Relaxed structures from a DFT study of an adlayer of atomic Al on Al/Rh-terminated RhAl(110)

They can include metastable forms and reference structures, such as a clean host or a free molecule. Learned potentials proposed many of the starting structures, and made any amorphous part.

A slab (48 Al and 32 Rh atoms), relaxed in rev-vdW-DF2 with the first 32 atoms held:
80
Lattice="10.3569 0 0 -3.4523 9.7646 0 0 0 22.5" pbc="T T F"
Rh 0.863 1.221 6
Al 3.452 1.221 6
Rh 6.042 1.221 6
Al 8.631 1.221 6
Al 0 3.662 6
Rh 2.589 3.662 6
Al 5.178 3.662 6
Rh 7.768 3.662 6
Rh -0.863 6.103 6
Al 1.726 6.103 6
Rh 4.315 6.103 6
Al 6.905 6.103 6
Al -1.726 8.544 6
Rh 0.863 8.544 6
Al 3.452 8.544 6
Rh 6.042 8.544 6
Al 0 0 8.114
Rh 2.589 0 8.114
Al 5.178 0 8.114
Rh 7.768 0 8.114
Rh -0.863 2.441 8.114
Al 1.726 2.441 8.114
Rh 4.315 2.441 8.114
Al 6.905 2.441 8.114
Al -1.726 4.882 8.114
Rh 0.863 4.882 8.114
Al 3.452 4.882 8.114
Rh 6.042 4.882 8.114
Rh -2.589 7.324 8.114
Al 0 7.324 8.114
Rh 2.589 7.324 8.114
Al 5.179 7.324 8.114
Rh 0.847 1.226 10.211
Al 3.453 1.222 10.216
Rh 6.058 1.216 10.213
Al -0.012 3.653 10.246
Rh 2.59 3.662 10.188
Al 5.19 3.67 10.248
Rh 7.768 3.662 10.234
Rh -0.88 6.108 10.211
Al 1.727 6.104 10.216
Rh 4.332 6.098 10.213
Al -1.738 8.535 10.246
Rh 0.864 8.544 10.188
Rh 6.041 8.544 10.234
Al 3.464 8.552 10.248
Al 8.631 1.22 10.287
Al 6.905 6.103 10.287
Rh 2.599 0.003 12.317
Al 10.345 0.027 12.324
Rh 4.305 2.439 12.325
Al 6.918 2.414 12.326
Al 1.732 2.454 12.308
Rh 0.873 4.885 12.317
Al 3.447 4.869 12.308
Al 8.619 4.909 12.325
Al 0.006 7.337 12.308
Rh 2.579 7.321 12.325
Al 5.192 7.296 12.326
Al 1.721 9.751 12.308
Rh -0.85 2.464 12.469
Rh 6.031 4.859 12.471
Rh -2.576 7.346 12.469
Rh 4.305 9.741 12.471
Al 3.461 1.202 14.435
Al 1.735 6.085 14.435
Al 5.391 3.028 14.606
Al -0.199 4.265 14.589
Al 3.664 7.911 14.606
Al -1.925 9.147 14.589
Al 6.347 0.59 14.819
Al 0.574 1.823 14.82
Al 2.604 3.643 14.848
Al 4.621 5.473 14.819
Al -1.152 6.705 14.82
Al 0.878 8.526 14.847
Al 8.258 2.442 14.886
Al 7.292 4.856 14.884
Al 6.532 7.324 14.887
Al 5.565 9.738 14.884

A slab (32 Al and 32 Rh atoms), relaxed in rev-vdW-DF2 with the first 32 atoms held:
64
Lattice="10.3569 0 0 -3.4523 9.7646 0 0 0 22.5" pbc="T T F"
Rh 0.863 1.221 6
Al 3.452 1.221 6
Rh 6.042 1.221 6
Al 8.631 1.221 6
Al 0 3.662 6
Rh 2.589 3.662 6
Al 5.178 3.662 6
Rh 7.768 3.662 6
Rh -0.863 6.103 6
Al 1.726 6.103 6
Rh 4.315 6.103 6
Al 6.905 6.103 6
Al -1.726 8.544 6
Rh 0.863 8.544 6
Al 3.452 8.544 6
Rh 6.042 8.544 6
Al 0 0 8.114
Rh 2.589 0 8.114
Al 5.178 0 8.114
Rh 7.768 0 8.114
Rh -0.863 2.441 8.114
Al 1.726 2.441 8.114
Rh 4.315 2.441 8.114
Al 6.905 2.441 8.114
Al -1.726 4.882 8.114
Rh 0.863 4.882 8.114
Al 3.452 4.882 8.114
Rh 6.042 4.882 8.114
Rh -2.589 7.324 8.114
Al 0 7.324 8.114
Rh 2.589 7.324 8.114
Al 5.179 7.324 8.114
Rh 0.863 1.221 10.187
Al 3.453 1.221 10.248
Rh 6.042 1.221 10.187
Al 8.631 1.221 10.248
Al 0 3.662 10.248
Rh 2.59 3.662 10.186
Al 5.178 3.662 10.248
Rh 7.768 3.662 10.187
Rh -0.863 6.103 10.186
Al 1.726 6.103 10.248
Rh 4.316 6.103 10.187
Al 6.905 6.103 10.248
Al -1.726 8.544 10.248
Rh 0.863 8.544 10.187
Al 3.452 8.544 10.248
Rh 6.042 8.544 10.187
Rh 2.59 0.001 12.253
Rh 7.768 0.001 12.252
Rh -0.862 2.442 12.254
Rh 4.316 2.442 12.253
Rh 0.864 4.883 12.253
Rh 6.042 4.883 12.253
Rh -2.589 7.324 12.253
Rh 2.59 7.324 12.253
Al 0.001 0.001 12.439
Al 5.179 0.001 12.439
Al 1.727 2.442 12.439
Al 6.905 2.442 12.439
Al -1.725 4.883 12.439
Al 3.452 4.883 12.439
Al 0.001 7.324 12.439
Al 5.179 7.324 12.439
